Relaxed structures: Im-3m Cr(100) on P4/mmm MnPt(001)

2 cells of Cr(100) on 1 of MnPt(001), with [01-1] along [110]; the film is strained by −4.2% and −4.2% in the plane and +4.7% along its normal. The learned potential PET-MAD placed the film on the substrate, for up to three pairs of terminations. DFT then relaxed up to 6 Å on each side of the interface, with the rest of the substrate held and the rest of the film rigid, and the same atoms of each slab alone.

The interface (Cr16Mn8Pt8), relaxed in r2SCAN+rVV10:
32
Lattice="3.9959 0 0 0 3.9959 0 0 0 38.4" pbc="T T F"
Pt 1.998 0 6.664
Pt 0 1.998 6.664
Mn 0 0 8.488
Mn 1.998 1.998 8.488
Pt 1.998 0 10.313
Pt 0 1.998 10.313
Mn 0 0 12.137
Mn 1.998 1.998 12.137
Pt 1.998 0 13.961
Pt 0 1.998 13.961
Mn 0 0 15.762
Mn 1.998 1.998 15.762
Pt 1.999 0 17.582
Pt 0.001 1.998 17.583
Mn 0.001 0 19.277
Mn 1.999 1.998 19.456
Cr 2 0 21.196
Cr 0.001 1.998 21.196
Cr 0.002 0 22.625
Cr 2 1.998 22.649
Cr 0.002 1.998 24.142
Cr 2 3.995 24.142
Cr 0.002 0 25.626
Cr 2 1.998 25.625
Cr 0.002 1.998 27.108
Cr 2 3.995 27.108
Cr 2 1.998 28.653
Cr 0.002 3.995 28.653
Cr 0.002 1.998 30.197
Cr 2 3.995 30.197
Cr 2 1.998 31.741
Cr 0.002 3.995 31.741

The strained slab of Im-3m Cr(100) alone (Cr16), relaxed in r2SCAN+rVV10:
16
Lattice="3.9959 0 0 0 3.9959 0 0 0 24" pbc="T T F"
Cr 0.004 1.996 6.713
Cr 2.001 3.994 6.713
Cr 2.001 1.996 8.234
Cr 0.004 3.994 8.234
Cr 0.004 1.996 9.758
Cr 2.002 3.994 9.758
Cr 2.002 1.996 11.265
Cr 0.004 3.994 11.265
Cr 0.004 1.996 12.772
Cr 2.001 3.994 12.772
Cr 2.001 1.996 14.316
Cr 0.004 3.994 14.316
Cr 0.004 1.996 15.861
Cr 2.001 3.994 15.861
Cr 2.001 1.996 17.405
Cr 0.004 3.994 17.405
